Relaxed structures: Pb(111) on Ti-ended Ti2SC(0001) (211 MAX structure)

The metal film is strained to fit the substrate, and the learned potential PET-MAD placed it. DFT then relaxed the substrate's upper half and the film's two nearest planes, with the rest of the film rigid.

The strained film alone (28 Pb atoms), relaxed in r2SCAN+rVV10:
28
Lattice="-4.7932 8.302 0 -9.5863 0 0 0 0 31.5609" pbc="T T F"
Pb -7.581 0.168 17.499
Pb -4.214 1.313 17.538
Pb -10.257 2.321 17.516
Pb -9.645 6.232 17.54
Pb -6.031 7.257 17.514
Pb -6.869 3.628 17.577
Pb -3.401 5.051 17.55
Pb -10.999 4.512 20.148
Pb -2.09 0.906 20.159
Pb -8.269 2.128 20.245
Pb -4.799 3.255 20.188
Pb -7.578 5.665 20.186
Pb -10.356 8.073 20.224
Pb -4.152 6.843 20.26
Pb -9.647 0.563 22.991
Pb -6.223 1.749 22.991
Pb -2.8 2.935 22.991
Pb -8.962 4.121 22.991
Pb -5.539 5.307 22.991
Pb -11.701 6.493 22.991
Pb -8.278 7.679 22.991
Pb -7.593 0.168 25.851
Pb -4.169 1.354 25.851
Pb -10.332 2.54 25.851
Pb -6.908 3.726 25.851
Pb -3.485 4.912 25.851
Pb -9.647 6.098 25.851
Pb -6.223 7.284 25.851

The substrate's slab alone (18 C, 18 S and 36 Ti atoms), relaxed in r2SCAN+rVV10:
72
Lattice="-4.7932 8.302 0 -9.5863 0 0 0 0 31.5609" pbc="T T F"
S -7.989 0.922 5.5
S -4.793 0.922 5.5
S -1.598 0.922 5.5
S -9.587 3.69 5.5
S -6.391 3.69 5.5
S -3.196 3.69 5.5
S -11.184 6.457 5.5
S -7.989 6.457 5.5
S -4.793 6.457 5.5
Ti -9.587 1.845 7.005
Ti -6.392 1.845 7.005
Ti -3.196 1.845 7.005
Ti -11.185 4.612 7.005
Ti -7.99 4.612 7.005
Ti -4.794 4.612 7.005
Ti -12.783 7.38 7.005
Ti -9.587 7.38 7.005
Ti -6.392 7.38 7.005
C -6.391 0 8.258
C -3.196 0 8.258
C 0 0 8.258
C -7.989 2.768 8.258
C -4.793 2.768 8.258
C -1.598 2.768 8.258
C -9.587 5.535 8.258
C -6.391 5.535 8.258
C -3.196 5.535 8.258
Ti -7.989 0.922 9.351
Ti -4.793 0.922 9.351
Ti -1.598 0.922 9.351
Ti -9.586 3.69 9.351
Ti -6.391 3.69 9.351
Ti -3.195 3.69 9.351
Ti -11.184 6.457 9.351
Ti -7.989 6.457 9.351
Ti -4.793 6.457 9.351
S -9.586 1.845 11.041
S -6.391 1.845 11.041
S -3.195 1.845 11.041
S -11.184 4.612 11.041
S -7.989 4.612 11.041
S -4.793 4.612 11.041
S -12.782 7.38 11.041
S -9.586 7.38 11.041
S -6.391 7.38 11.041
Ti -7.988 0.922 12.718
Ti -4.793 0.922 12.718
Ti -1.598 0.922 12.718
Ti -9.586 3.69 12.718
Ti -6.391 3.69 12.718
Ti -3.195 3.69 12.718
Ti -11.184 6.457 12.718
Ti -7.989 6.457 12.718
Ti -4.793 6.457 12.718
C -6.391 0 13.901
C -3.195 0 13.901
C 0 0 13.901
C -7.989 2.767 13.901
C -4.793 2.767 13.901
C -1.598 2.767 13.901
C -9.586 5.534 13.901
C -6.391 5.534 13.901
C -3.195 5.534 13.901
Ti -9.587 1.845 14.904
Ti -6.391 1.845 14.904
Ti -3.196 1.845 14.904
Ti -11.184 4.612 14.904
Ti -7.989 4.612 14.904
Ti -4.794 4.612 14.904
Ti -12.782 7.379 14.904
Ti -9.587 7.379 14.904
Ti -6.391 7.379 14.904

The strained film alone (28 Pb atoms), relaxed in r2SCAN+rVV10:
28
Lattice="-4.7932 8.302 0 -9.5863 0 0 0 0 31.5609" pbc="T T F"
Pb -7.694 0.148 17.458
Pb -4.27 1.334 17.458
Pb -10.433 2.52 17.458
Pb -7.009 3.706 17.458
Pb -3.585 4.892 17.458
Pb -9.748 6.078 17.458
Pb -6.324 7.264 17.458
Pb -2.216 0.938 20.086
Pb -8.379 2.124 20.086
Pb -4.955 3.31 20.086
Pb -11.117 4.496 20.086
Pb -7.694 5.682 20.086
Pb -4.27 6.868 20.086
Pb -10.433 8.054 20.086
Pb -9.748 0.544 22.921
Pb -6.324 1.73 22.921
Pb -2.9 2.916 22.921
Pb -9.063 4.102 22.921
Pb -5.639 5.288 22.921
Pb -11.802 6.474 22.921
Pb -8.378 7.66 22.921
Pb -7.694 0.149 25.781
Pb -4.27 1.335 25.781
Pb -10.433 2.521 25.781
Pb -7.009 3.707 25.781
Pb -3.585 4.893 25.781
Pb -9.748 6.079 25.781
Pb -6.324 7.265 25.781
